Relaxed structures from a DFT study of interstitial H near the interface of amorphous HfO2 on amorphous SiO2

They can include metastable forms and reference structures, such as a clean host or a free molecule. Learned potentials proposed many of the starting structures, and made any amorphous part.

A periodic cell (HHf40O150Si35, charge -1), relaxed in r2SCAN:
226
Lattice="11 0 0 0 11 0 0 0 24.3671" pbc="T T T"
O 7.04 3.638 0.08
Si 8.016 2.341 0.19
Hf 8.038 7.33 0.162
Hf 3.309 10.752 0.207
O 0.796 8.707 0.527
O 1.206 3.266 0.567
O 7.051 1.229 0.945
Hf 4.338 7.601 0.861
O 9.324 2.783 1.088
Hf 10.607 4.611 1.164
O 6.249 7.995 1.23
O 1.632 0.255 1.284
Hf 10.825 10.349 1.333
O 9.057 8.693 1.418
O 8.723 5.815 1.512
Hf 7.284 10.075 1.492
O 3.992 0.89 1.861
O 3.434 9.271 1.866
O 9.05 0.125 1.997
Hf 2.236 2.101 2.063
O 0.661 5.879 2.291
O 4.194 3.38 2.508
O 3.462 6.702 2.452
Hf 5.67 1.951 2.69
O 0.199 1.461 2.948
O 5.84 10.789 2.929
O 7.393 3.01 2.981
O 0.228 9.123 2.99
Hf 9.261 1.879 3.108
O 9.835 4.122 3.244
Hf 7.914 4.968 3.232
Hf 1.658 7.633 3.205
O 7.556 9.133 3.316
O 1.577 3.498 3.404
Hf 9.358 8.284 3.424
Hf 3.732 10.457 3.485
O 5.989 5.5 3.642
Hf 4.015 5.083 3.656
O 2.567 1.016 3.925
Hf 0.405 5.001 4.331
O 8.364 6.67 4.341
O 8.188 0.594 4.362
O 10.939 7.11 4.418
O 2.768 8.763 4.461
O 5.378 1.705 4.627
O 2.212 5.995 4.584
Hf 6.681 10.107 4.853
Hf 1.133 1.987 4.983
O 10.007 2.321 5.183
O 4.691 10.189 5.212
O 3.896 3.899 5.316
O 9.3 9.1 5.322
O 7.66 4.43 5.454
O 6.16 8.18 5.452
O 4.489 6.304 5.574
O 0.303 0.169 5.689
Hf 6.551 6.227 5.707
O 1.289 3.886 5.818
O 10.195 5.305 6.036
Hf 9.214 0.347 6.078
Hf 4.131 8.383 6.124
Hf 9.85 7.307 6.23
Hf 4.466 2.216 6.331
O 2.442 1.66 6.612
Hf 9.105 3.622 6.584
Hf 2.773 5.175 6.578
O 7.308 10.656 6.699
O 8.062 6.808 7.063
O 0.484 8.052 7.133
O 8.382 1.841 7.15
Hf 0.839 10.095 7.244
O 2.788 9.738 7.329
O 4.898 0.577 7.52
O 3.179 7.035 7.462
O 5.925 2.908 7.584
O 9.812 10.329 7.769
O 3.435 3.717 7.934
O 5.092 8.775 7.884
O 0.005 3.065 7.998
O 1.27 5.521 8.015
O 5.844 5.787 8.055
Hf 6.775 0.997 8.224
Hf 1.84 2.271 8.491
O 8.8 4.259 8.492
O 0.903 0.484 8.699
Hf 1.682 7.422 8.797
Hf 4.033 10.362 8.934
Hf 7.802 6.063 8.954
Hf 5.115 4.028 9.239
Hf 10.837 4.65 9.226
O 9.811 6.522 9.225
Hf 4.906 7.385 9.312
O 3.349 1.317 9.483
O 8.445 1.145 9.638
O 3.187 8.51 9.647
O 0.437 8.957 9.588
O 6.1 10.477 9.585
Hf 10.095 10.823 9.74
O 6.945 7.635 9.782
O 3.8 5.811 9.938
O 5.975 2.233 10.037
O 6.871 4.662 10.188
O 1.399 3.558 10.266
O 1.076 6.276 10.487
Hf 7.984 2.945 10.554
O 9.068 9.284 10.652
O 9.848 3.736 10.883
Hf 10.416 7.685 10.889
O 4 3.669 11.024
Hf 7.057 9.38 10.995
O 10.83 0.927 11.148
O 5.121 8.343 11.245
O 3.88 10.605 11.216
Hf 4.185 1.691 11.386
Hf 2.596 5.095 11.475
Hf 0.277 2.651 11.887
O 8.956 6.648 11.854
O 7.383 10.93 12.137
Si 4.173 9.319 12.152
O 2.366 1.917 12.338
O 7.857 2.479 12.418
O 0.37 7.846 12.571
O 5.443 1.576 12.874
O 7.263 8.234 12.94
Si 7.015 1.22 13.026
O 0.979 4.383 12.981
O 2.919 8.716 12.959
O 3.412 5.937 13.059
Si 8.383 7.066 13.287
O 5.234 9.777 13.322
Si 1.824 1.432 13.833
O 0.31 1.96 13.771
O 1.872 10.85 13.907
O 7.667 5.881 14.104
Si 0.065 7.6 14.132
Si 6.151 8.699 14.103
O 9.597 4.202 14.343
O 5.328 7.355 14.332
O 9.454 7.8 14.265
Si 2.3 9.374 14.328
Si 4.265 6.114 14.432
Si 0.205 4.572 14.455
O 7.454 0.954 14.555
O 4.998 4.681 14.654
O 0.413 6.149 14.706
O 2.8 2.1 14.903
O 0.993 8.648 14.92
Si 8.331 4.84 15.168
O 7.037 9.411 15.244
O 3.446 9.417 15.453
Si 7.632 10.875 15.725
O 0.686 3.863 15.823
O 7.155 3.899 15.784
O 3.495 6.449 15.824
Si 5.533 3.997 16.035
O 9.171 10.883 16.25
O 4.946 2.502 16.271
Si 3.424 1.99 16.395
O 8.976 5.638 16.41
O 0.297 1.393 16.816
O 6.737 0.294 16.992
O 3.237 0.51 16.955
Si 3.379 9.908 17.004
Si 0.891 2.904 17.107
O 4.936 4.851 17.283
Si 4.26 6.374 17.294
O 5.659 7.235 17.293
Si 10.018 0.594 17.445
O 2.487 2.892 17.361
O 4.784 9.675 17.72
O 2.302 9.073 17.801
Si 8.961 5.699 18.019
Si 6.167 10.324 18.138
O 9.155 1.714 18.266
O 7.137 9.063 18.43
O 0.167 3.392 18.474
O 10.325 6.371 18.505
O 3.384 6.91 18.485
O 8.703 4.232 18.64
O 7.8 6.581 18.608
Si 6.557 7.551 18.595
O 10.412 10.502 18.566
Si 9.686 3.038 19.045
Si 2.437 8.274 19.294
O 6.007 0.184 19.476
O 1.381 7.111 19.774
Si 10.811 7.049 19.887
H 1.629 9.4 19.917
O 5.895 7.289 20.047
Si 9.98 10.086 20.075
O 10.077 8.483 20.192
O 3.655 8.563 20.426
O 8.457 10.575 20.403
Si 7.079 0.368 20.652
O 9.674 2.867 20.67
O 7.27 1.957 20.794
O 10.426 6.066 21.14
Si 4.718 7.594 21.105
O 10.863 10.908 21.173
Si 8.363 2.791 21.623
O 3.989 6.247 21.661
O 7.762 4.244 21.983
O 6.362 10.853 22
O 5.459 8.364 22.385
Si 0.413 0.333 22.611
O 0.976 1.874 22.594
O 1.009 7.492 22.604
O 5.182 4.183 22.702
Si 10.639 6.561 22.659
O 2.582 4.114 22.768
Si 3.875 5.142 22.839
O 1.718 10.292 22.948
Si 6.151 9.669 23.037
O 8.573 2.018 23.055
Si 6.68 4.574 23.152
O 9.408 7.448 23.157
Si 1.964 2.805 23.5
Si 1.584 8.676 23.503
O 6.809 6.095 23.593
O 10.761 5.34 23.735
O 10.442 0.032 23.845
O 3.175 8.626 23.832
O 7.529 9.338 23.837
O 3.087 1.792 24.099
O 3.915 5.929 24.25
O 5.267 10.252 24.294

A periodic cell (HHf40O150Si35, charge -1), relaxed in r2SCAN:
226
Lattice="11 0 0 0 11 0 0 0 24.3671" pbc="T T T"
O 7.055 3.638 0.083
Si 8.056 2.354 0.195
Hf 7.993 7.328 0.186
Hf 3.345 10.802 0.188
O 1.244 3.352 0.622
O 0.859 8.807 0.698
Hf 4.297 7.62 0.874
O 7.106 1.229 0.953
O 9.337 2.794 1.137
Hf 10.591 4.616 1.184
O 6.19 8.017 1.235
O 1.754 0.324 1.396
O 8.694 5.815 1.541
O 8.998 8.664 1.458
Hf 7.31 10.074 1.511
Hf 10.919 10.515 1.568
O 4.078 0.939 1.842
O 3.544 9.346 1.822
O 9.024 0.094 2.118
Hf 2.364 2.196 2.055
O 0.635 5.883 2.317
O 4.182 3.41 2.531
O 3.419 6.727 2.465
Hf 5.692 1.958 2.71
O 5.861 10.81 2.948
O 0.128 1.313 2.998
O 7.383 3.037 3
O 0.185 9.134 3.104
Hf 9.213 1.879 3.158
Hf 1.589 7.623 3.224
O 9.809 4.127 3.28
Hf 7.904 4.986 3.256
O 7.504 9.107 3.345
O 1.49 3.46 3.402
Hf 9.311 8.282 3.44
Hf 3.744 10.488 3.464
Hf 4.012 5.133 3.686
O 5.98 5.524 3.662
O 2.606 1.076 3.918
O 8.124 0.616 4.415
Hf 0.376 4.98 4.361
O 8.342 6.67 4.392
O 10.896 7.085 4.434
O 2.766 8.774 4.416
O 5.369 1.714 4.637
O 2.18 5.988 4.601
Hf 6.657 10.097 4.876
Hf 1.117 1.951 4.969
O 9.983 2.31 5.194
O 4.666 10.194 5.212
O 3.873 3.894 5.314
O 9.252 9.103 5.347
O 7.632 4.425 5.487
O 6.121 8.169 5.477
O 4.457 6.295 5.571
O 0.278 0.148 5.706
Hf 6.525 6.219 5.744
O 1.272 3.858 5.827
Hf 9.189 0.323 6.097
O 10.174 5.289 6.075
Hf 4.095 8.381 6.111
Hf 9.811 7.297 6.237
Hf 4.434 2.201 6.328
O 2.413 1.631 6.61
Hf 9.08 3.6 6.599
Hf 2.746 5.152 6.586
O 7.283 10.631 6.731
O 8.035 6.812 7.089
O 0.457 8.027 7.132
O 8.361 1.819 7.171
O 2.759 9.72 7.334
Hf 0.806 10.069 7.26
O 3.135 7.027 7.44
O 4.868 0.56 7.529
O 5.902 2.887 7.579
O 9.781 10.3 7.781
O 3.412 3.682 7.928
O 5.059 8.747 7.887
O 10.972 3.047 8.002
O 1.255 5.491 8.042
O 5.828 5.769 8.037
Hf 6.746 0.976 8.231
Hf 1.809 2.246 8.484
O 8.767 4.23 8.514
O 0.86 0.472 8.703
Hf 1.659 7.4 8.794
Hf 4.005 10.334 8.937
Hf 7.781 6.04 8.96
Hf 5.098 4.002 9.223
Hf 10.806 4.624 9.236
O 9.781 6.493 9.245
Hf 4.883 7.365 9.319
O 3.307 1.269 9.486
O 0.416 8.942 9.571
O 6.066 10.447 9.597
O 8.419 1.124 9.651
O 3.165 8.48 9.655
Hf 10.058 10.808 9.744
O 6.915 7.597 9.807
O 3.779 5.776 9.892
O 5.955 2.205 10.03
O 6.839 4.643 10.194
O 1.373 3.527 10.256
O 1.057 6.277 10.512
Hf 7.961 2.929 10.555
O 9.031 9.257 10.636
O 9.83 3.704 10.894
Hf 10.404 7.688 10.89
O 3.978 3.628 10.991
Hf 7.026 9.35 11
O 10.815 0.891 11.158
O 5.094 8.312 11.275
O 3.853 10.565 11.251
Hf 4.167 1.653 11.373
Hf 2.579 5.053 11.431
Hf 0.262 2.612 11.891
O 8.999 6.631 11.915
O 7.352 10.898 12.139
Si 4.157 9.288 12.194
O 2.356 1.879 12.326
O 7.825 2.453 12.417
O 0.324 8.037 12.564
O 5.414 1.549 12.872
O 1.041 4.356 12.93
Si 6.985 1.192 13.023
O 3.483 5.903 12.963
O 7.254 8.196 12.959
O 2.932 8.674 13.046
Si 8.402 7.064 13.332
O 5.22 9.739 13.37
Si 1.842 1.423 13.836
O 0.318 1.916 13.767
O 1.983 10.851 13.985
Si 0.047 7.686 14.108
Si 6.157 8.667 14.132
O 9.659 4.171 14.217
O 7.721 5.872 14.174
Si 4.313 6.034 14.338
O 9.442 7.845 14.308
Si 0.249 4.61 14.376
O 5.346 7.306 14.375
Si 2.326 9.356 14.408
O 7.418 0.925 14.548
O 0.42 6.196 14.55
O 5.062 4.605 14.559
O 2.799 2.159 14.881
O 0.981 8.671 14.968
Si 8.416 4.744 15.124
O 7.043 9.386 15.268
O 3.421 9.329 15.593
O 7.218 3.791 15.696
O 3.447 6.278 15.701
Si 7.631 10.87 15.736
O 0.756 3.97 15.758
Si 5.6 3.905 15.931
O 9.163 10.941 16.248
O 4.926 2.462 16.259
Si 3.375 2.002 16.385
O 9.164 5.394 16.393
O 0.248 1.536 16.727
O 3.063 0.517 16.918
O 6.717 0.299 16.983
Si 0.871 3.01 17.057
Si 3.336 9.942 17.099
O 5.083 4.842 17.166
Si 4.199 6.217 17.152
O 2.474 2.949 17.342
O 5.295 7.39 17.341
Si 10.023 0.688 17.429
O 4.708 9.872 17.874
Si 8.903 5.688 17.962
O 2.326 9.028 17.964
O 7.569 6.523 18.088
O 9.163 1.835 18.226
Si 6.174 10.39 18.188
O 3.131 6.472 18.328
O 0.132 3.547 18.399
O 7.041 9.038 18.383
O 10.158 6.482 18.544
Si 6.439 7.55 18.483
O 10.556 10.641 18.495
O 8.642 4.316 18.758
Si 9.689 3.129 19.049
Si 2.565 7.839 19.054
O 6.104 0.252 19.517
O 1.227 7.382 19.754
Si 10.65 7.179 19.916
O 5.901 7.185 19.973
Si 10.312 10.152 20.097
O 8.632 10.676 20.082
O 3.603 8.362 20.203
O 9.85 8.532 20.212
H 0.786 9.834 20.218
Si 7.324 0.402 20.569
O 9.769 2.98 20.674
O 7.402 2.005 20.779
Si 4.745 7.574 21.041
O 10.463 6.13 21.163
O 10.491 0.143 21.483
Si 8.46 2.848 21.63
O 4.02 6.261 21.661
O 7.798 4.282 22.001
O 6.689 10.852 21.953
O 5.44 8.493 22.21
O 0.948 1.966 22.694
O 5.192 4.183 22.701
Si 10.62 6.597 22.698
O 0.952 7.576 22.718
Si 0.304 0.456 22.788
O 2.584 4.163 22.762
Si 3.897 5.155 22.847
Si 6.208 9.73 22.948
O 1.624 10.37 23.038
O 8.666 2.093 23.075
Si 6.693 4.575 23.155
O 9.356 7.434 23.185
Si 1.967 2.883 23.543
O 6.762 6.103 23.599
Si 1.538 8.761 23.611
O 10.752 5.357 23.757
O 3.156 8.678 23.823
O 7.484 9.3 23.868
O 10.468 0.206 24.13
O 5.253 10.384 24.103
O 3.099 1.883 24.154
O 3.91 5.944 24.249

A periodic cell (HHf40O150Si35, charge -1), relaxed in r2SCAN:
226
Lattice="11 0 0 0 11 0 0 0 24.3671" pbc="T T T"
O 7.034 3.697 0.087
Si 7.993 2.379 0.178
Hf 8.069 7.337 0.159
Hf 3.345 10.71 0.211
O 1.23 3.204 0.527
O 0.923 8.681 0.684
O 7.026 1.26 0.918
Hf 4.385 7.547 0.899
O 9.311 2.798 1.074
Hf 10.625 4.588 1.07
O 1.664 0.246 1.26
O 6.268 8.036 1.253
O 9.063 8.721 1.399
Hf 10.838 10.389 1.393
O 8.723 5.833 1.521
Hf 7.267 10.075 1.46
O 4.001 0.878 1.858
O 3.508 9.259 1.866
O 9.018 0.143 1.968
Hf 2.249 2.081 2.047
O 0.672 5.847 2.256
O 4.172 3.366 2.508
O 3.462 6.685 2.464
Hf 5.663 1.942 2.682
O 0.169 1.369 2.896
O 5.848 10.79 2.923
O 7.38 3.004 2.973
O 0.189 9.148 3.034
Hf 9.245 1.873 3.093
Hf 1.616 7.624 3.141
O 9.818 4.095 3.245
Hf 7.926 4.955 3.207
O 7.55 9.133 3.296
O 1.531 3.436 3.391
Hf 9.334 8.268 3.397
Hf 3.734 10.437 3.484
O 5.991 5.486 3.631
Hf 4.017 5.074 3.661
O 2.551 0.989 3.909
Hf 0.4 4.971 4.293
O 8.347 6.655 4.343
O 8.177 0.583 4.354
O 10.922 7.081 4.368
O 2.757 8.733 4.426
O 5.365 1.686 4.622
O 2.203 5.963 4.566
Hf 6.676 10.09 4.837
Hf 1.127 1.953 4.974
O 10.007 2.286 5.167
O 4.684 10.166 5.21
O 3.88 3.872 5.312
O 9.28 9.081 5.306
O 6.148 8.16 5.431
O 7.652 4.407 5.459
O 4.488 6.271 5.567
O 0.297 0.136 5.682
Hf 6.554 6.209 5.684
O 1.273 3.856 5.805
O 10.195 5.282 6.01
Hf 9.21 0.322 6.06
Hf 4.116 8.35 6.1
Hf 9.836 7.281 6.189
Hf 4.457 2.191 6.322
O 2.433 1.632 6.602
Hf 9.108 3.598 6.563
Hf 2.745 5.145 6.561
O 7.301 10.633 6.688
O 8.382 1.817 7.142
O 8.062 6.788 7.056
O 0.458 8.014 7.123
Hf 0.823 10.055 7.234
O 2.777 9.708 7.328
O 3.132 7.017 7.418
O 4.894 0.548 7.518
O 5.921 2.878 7.576
O 9.8 10.307 7.761
O 3.425 3.685 7.925
O 5.08 8.724 7.874
O 0.002 3.035 8
O 1.257 5.49 8.032
O 5.833 5.765 8.06
Hf 6.777 0.965 8.21
Hf 1.832 2.24 8.482
O 8.802 4.233 8.475
O 0.893 0.453 8.685
Hf 1.678 7.395 8.791
Hf 7.796 6.025 8.934
Hf 4.027 10.327 8.922
Hf 5.116 4.003 9.212
Hf 10.824 4.617 9.232
O 9.785 6.475 9.279
Hf 4.914 7.363 9.328
O 3.333 1.265 9.479
O 8.438 1.112 9.636
O 3.192 8.478 9.649
O 0.429 8.929 9.567
O 6.1 10.431 9.578
Hf 10.095 10.799 9.726
O 6.947 7.585 9.814
O 3.79 5.788 9.904
O 5.971 2.194 10.029
O 6.875 4.622 10.179
O 1.394 3.532 10.263
O 1.079 6.274 10.511
Hf 7.979 2.907 10.559
O 9.062 9.262 10.644
O 9.842 3.698 10.89
Hf 10.416 7.675 10.9
O 4.004 3.638 10.985
Hf 7.058 9.351 10.992
O 10.836 0.907 11.136
O 3.89 10.576 11.245
O 5.128 8.323 11.286
Hf 4.199 1.663 11.36
Hf 2.602 5.059 11.441
Hf 0.283 2.62 11.891
O 9.018 6.646 11.968
Si 4.188 9.304 12.195
O 7.348 10.893 12.155
O 2.386 1.919 12.323
O 7.848 2.439 12.424
O 0.359 8.022 12.563
O 5.425 1.563 12.881
Si 6.991 1.193 13.036
O 1.026 4.376 12.951
O 3.502 5.894 12.996
O 7.274 8.226 12.989
O 2.947 8.692 13.028
Si 8.426 7.103 13.378
O 5.225 9.758 13.393
Si 1.883 1.467 13.836
O 0.347 1.923 13.771
O 2.058 10.898 13.982
Si 0.075 7.709 14.113
Si 6.169 8.692 14.152
O 9.659 4.218 14.3
O 7.753 5.945 14.272
O 9.478 7.903 14.325
Si 0.256 4.64 14.407
Si 4.331 6.056 14.371
O 5.357 7.333 14.398
Si 2.348 9.386 14.383
O 7.409 0.936 14.575
O 5.1 4.643 14.619
O 0.446 6.226 14.586
O 2.825 2.228 14.883
O 0.995 8.726 14.949
Si 8.454 4.829 15.235
O 7.042 9.408 15.309
O 3.425 9.336 15.581
O 3.47 6.32 15.736
O 7.25 3.88 15.813
O 0.768 3.985 15.788
Si 7.65 10.884 15.759
Si 5.626 3.961 16.003
O 9.2 10.966 16.248
O 4.956 2.504 16.298
Si 3.399 2.057 16.386
O 9.237 5.481 16.482
O 0.284 1.549 16.779
O 3.074 0.564 16.884
O 6.817 0.31 17.065
Si 0.892 3.043 17.094
Si 3.342 9.991 17.06
O 5.061 4.878 17.234
Si 4.191 6.262 17.202
Si 10.002 0.771 17.422
O 2.495 2.981 17.366
O 5.309 7.41 17.442
O 4.74 9.905 17.773
O 2.341 9.135 17.986
Si 9.009 5.822 18.058
O 7.656 6.658 18.127
O 9.118 1.929 18.166
Si 6.146 10.439 18.23
O 3.066 6.539 18.329
O 0.142 3.549 18.443
Si 6.455 7.568 18.583
O 6.973 9.104 18.609
O 10.438 10.755 18.597
O 10.245 6.591 18.675
O 8.682 4.428 18.82
Si 9.667 3.188 19.052
Si 2.561 7.922 19.064
O 5.945 0.377 19.507
O 1.208 7.677 19.817
O 9.653 8.656 19.927
O 5.919 7.093 20.044
Si 9.855 10.237 20.029
Si 10.651 7.322 20.139
O 3.673 8.386 20.177
O 8.428 10.929 20.347
Si 7.012 0.601 20.681
O 9.659 2.868 20.657
O 7.155 2.187 20.856
O 10.5 5.931 21.089
Si 4.739 7.545 21.065
O 10.88 10.774 21.181
Si 8.368 2.908 21.641
H 10.829 8.02 21.603
O 3.959 6.27 21.691
O 7.838 4.378 22.046
O 6.384 10.969 22.018
O 5.437 8.498 22.207
Si 0.432 0.203 22.624
O 1.023 1.743 22.583
Si 10.742 6.582 22.573
O 2.613 4.049 22.742
O 5.215 4.22 22.654
Si 3.87 5.119 22.852
O 8.562 2.073 23.043
O 1.282 7.149 22.95
Si 6.17 9.72 22.984
O 1.713 10.13 22.966
Si 6.686 4.649 23.163
O 9.476 7.337 23.249
Si 1.993 2.726 23.466
O 6.729 6.176 23.613
Si 1.667 8.535 23.632
O 10.729 5.258 23.665
O 7.53 9.314 23.772
O 3.282 8.595 23.868
O 10.454 10.951 23.862
O 3.139 1.735 24.054
O 3.928 5.874 24.276
O 5.312 10.278 24.267

A periodic cell (HHf40O150Si35, charge +1), relaxed in r2SCAN:
226
Lattice="11 0 0 0 11 0 0 0 24.3671" pbc="T T T"
Hf 3.307 10.704 0.064
Hf 8.051 7.375 0.249
Si 7.876 2.45 0.272
O 6.932 3.791 0.289
O 1.099 3.269 0.599
O 6.886 1.301 0.893
Hf 4.53 7.661 0.902
O 1.363 7.767 0.984
O 9.225 2.813 1.118
Hf 10.513 4.543 1.176
O 1.687 10.973 1.227
O 6.374 8.138 1.373
O 9.099 8.75 1.354
Hf 10.731 10.445 1.429
Hf 7.213 10.126 1.469
O 8.738 5.88 1.576
O 3.951 0.883 1.834
O 3.705 9.241 1.76
O 8.914 0.217 1.876
Hf 2.129 1.933 2.011
O 0.72 5.618 2.307
O 3.666 6.619 2.348
O 4.191 3.402 2.536
O 0.085 1.22 2.589
Hf 5.6 1.951 2.682
O 0.197 9.091 2.879
O 5.831 10.787 2.897
O 7.37 2.969 3.01
Hf 1.632 7.494 3.018
Hf 9.225 1.879 3.13
O 9.82 4.047 3.248
Hf 7.931 4.925 3.321
O 7.634 9.215 3.314
O 1.445 3.222 3.446
Hf 9.357 8.244 3.402
Hf 3.709 10.375 3.429
Hf 4.104 5.082 3.675
O 6.058 5.528 3.676
O 2.454 0.867 3.865
Hf 0.471 4.87 4.315
O 10.96 7.014 4.298
O 2.806 8.651 4.28
O 8.218 0.578 4.356
O 8.387 6.667 4.386
O 2.276 5.868 4.489
O 5.389 1.63 4.632
Hf 6.649 10.128 4.831
Hf 1.229 1.898 5.09
O 10.106 2.248 5.129
O 4.647 10.154 5.169
O 3.984 3.858 5.329
O 9.416 9.057 5.284
O 6.172 8.179 5.411
O 7.72 4.408 5.463
O 4.527 6.277 5.577
O 0.356 0.091 5.73
Hf 6.593 6.244 5.749
O 1.381 3.829 5.846
O 10.261 5.228 6.004
Hf 9.268 0.25 6.053
Hf 4.122 8.344 6.073
Hf 9.907 7.228 6.158
Hf 4.544 2.189 6.352
O 2.533 1.604 6.637
Hf 9.172 3.549 6.587
Hf 2.833 5.114 6.575
O 7.338 10.601 6.664
O 8.455 1.765 7.12
O 8.137 6.805 7.068
O 0.514 7.954 7.111
O 2.808 9.695 7.311
Hf 0.843 9.992 7.297
O 3.156 7.005 7.395
O 4.958 0.523 7.515
O 6.018 2.853 7.595
O 5.11 8.694 7.846
O 9.814 10.274 7.779
O 3.504 3.658 7.933
O 0.041 3.007 7.978
O 1.33 5.435 8.049
O 5.905 5.76 8.026
Hf 6.838 0.932 8.212
Hf 1.882 2.218 8.513
O 8.844 4.215 8.468
O 0.92 0.447 8.701
Hf 1.731 7.348 8.786
Hf 7.861 6.025 8.94
Hf 4.072 10.303 8.909
Hf 5.177 3.982 9.226
Hf 10.87 4.589 9.229
O 9.853 6.452 9.271
Hf 4.959 7.351 9.32
O 3.379 1.234 9.483
O 0.485 8.909 9.528
O 8.485 1.111 9.635
O 3.239 8.455 9.635
O 6.141 10.401 9.562
Hf 10.119 10.805 9.741
O 6.985 7.573 9.807
O 3.844 5.763 9.881
O 6.015 2.176 10.044
O 6.924 4.623 10.177
O 1.432 3.489 10.266
O 1.128 6.243 10.511
Hf 8.015 2.905 10.56
O 9.115 9.249 10.645
O 9.889 3.671 10.886
Hf 10.48 7.67 10.886
O 4.04 3.612 10.978
Hf 7.101 9.33 10.979
O 10.878 0.87 11.171
O 5.162 8.313 11.295
O 3.923 10.557 11.259
Hf 4.231 1.638 11.375
Hf 2.638 5.035 11.414
Hf 0.313 2.591 11.908
O 9.067 6.63 11.914
O 7.374 10.895 12.114
Si 4.232 9.296 12.217
O 2.425 1.888 12.362
O 7.879 2.444 12.425
O 0.422 7.983 12.561
O 5.458 1.552 12.898
O 3.523 5.928 12.932
Si 7.026 1.185 13.009
O 1.064 4.336 12.974
O 7.318 8.205 12.957
O 3.013 8.704 13.103
Si 8.47 7.074 13.322
O 5.284 9.748 13.408
O 0.363 1.892 13.794
Si 1.905 1.459 13.874
Si 0.127 7.668 14.107
Si 6.222 8.655 14.127
O 2.109 10.9 14.091
O 9.659 4.172 14.238
O 7.746 5.899 14.159
Si 4.324 6.071 14.314
O 9.518 7.845 14.298
Si 0.256 4.6 14.404
O 5.394 7.308 14.393
O 7.488 0.903 14.533
Si 2.403 9.38 14.459
O 5.044 4.637 14.587
O 0.464 6.182 14.603
O 2.785 2.274 14.941
O 1.044 8.679 14.968
Si 8.416 4.774 15.117
O 7.114 9.343 15.287
O 3.417 6.358 15.652
O 3.456 9.354 15.703
Si 7.591 10.858 15.728
O 7.204 3.869 15.755
O 0.67 3.955 15.835
Si 5.582 4 15.98
Si 3.34 2.111 16.445
O 4.889 2.583 16.381
O 9.178 5.453 16.376
O 9.065 10.991 16.411
O 6.553 0.268 16.884
O 3.046 0.608 16.945
O 0.182 1.556 16.932
Si 4.122 6.333 17.115
Si 0.803 3.066 17.167
O 5.059 4.997 17.18
Si 3.319 10.046 17.161
O 2.403 3 17.442
O 5.169 7.552 17.373
Si 9.9 0.782 17.544
Si 8.844 5.818 17.897
O 7.516 6.68 17.941
O 2.249 9.195 18.044
O 4.606 10.011 18.099
Si 6.114 10.482 18.201
O 2.983 6.571 18.254
O 9.064 1.893 18.416
O 0.032 3.612 18.509
O 10.066 6.671 18.51
Si 6.363 7.625 18.463
O 6.969 9.135 18.517
O 8.562 4.478 18.75
O 10.334 10.656 18.659
Si 2.504 7.925 19.035
Si 9.556 3.278 19.138
O 6.261 0.484 19.42
O 1.12 7.66 19.785
O 5.856 7.129 19.927
Si 10.58 7.258 19.905
Si 9.846 10.221 20.121
O 3.562 8.341 20.204
O 9.775 8.638 20.295
O 8.594 0.012 20.696
H 1.031 10.556 20.658
Si 7.088 0.657 20.758
O 9.48 3.185 20.775
O 7.087 2.246 20.96
Si 4.711 7.529 21.003
O 10.386 6.154 21.071
O 0.191 10.78 21.098
O 3.98 6.191 21.601
Si 8.184 3.108 21.763
O 6.318 10.918 21.948
O 7.484 4.516 22.214
O 5.45 8.425 22.151
O 2.38 4.087 22.646
Si 0.67 0.315 22.733
O 0.761 1.942 22.65
Si 10.55 6.409 22.669
Si 3.586 5.167 22.798
O 0.987 7.212 22.777
O 2.138 10.703 22.766
Si 6.165 9.669 22.933
O 8.442 2.244 23.122
O 4.909 4.308 23.116
O 9.306 7.291 23.139
Si 6.429 4.75 23.449
Si 1.816 2.83 23.532
O 10.581 5.122 23.646
O 7.521 9.291 23.728
O 3.229 8.567 23.772
O 10.621 10.725 23.766
Si 2.042 7.47 23.949
O 6.373 6.277 23.97
O 3.136 6.154 24.054
O 2.95 1.871 24.185
O 5.289 10.183 24.207
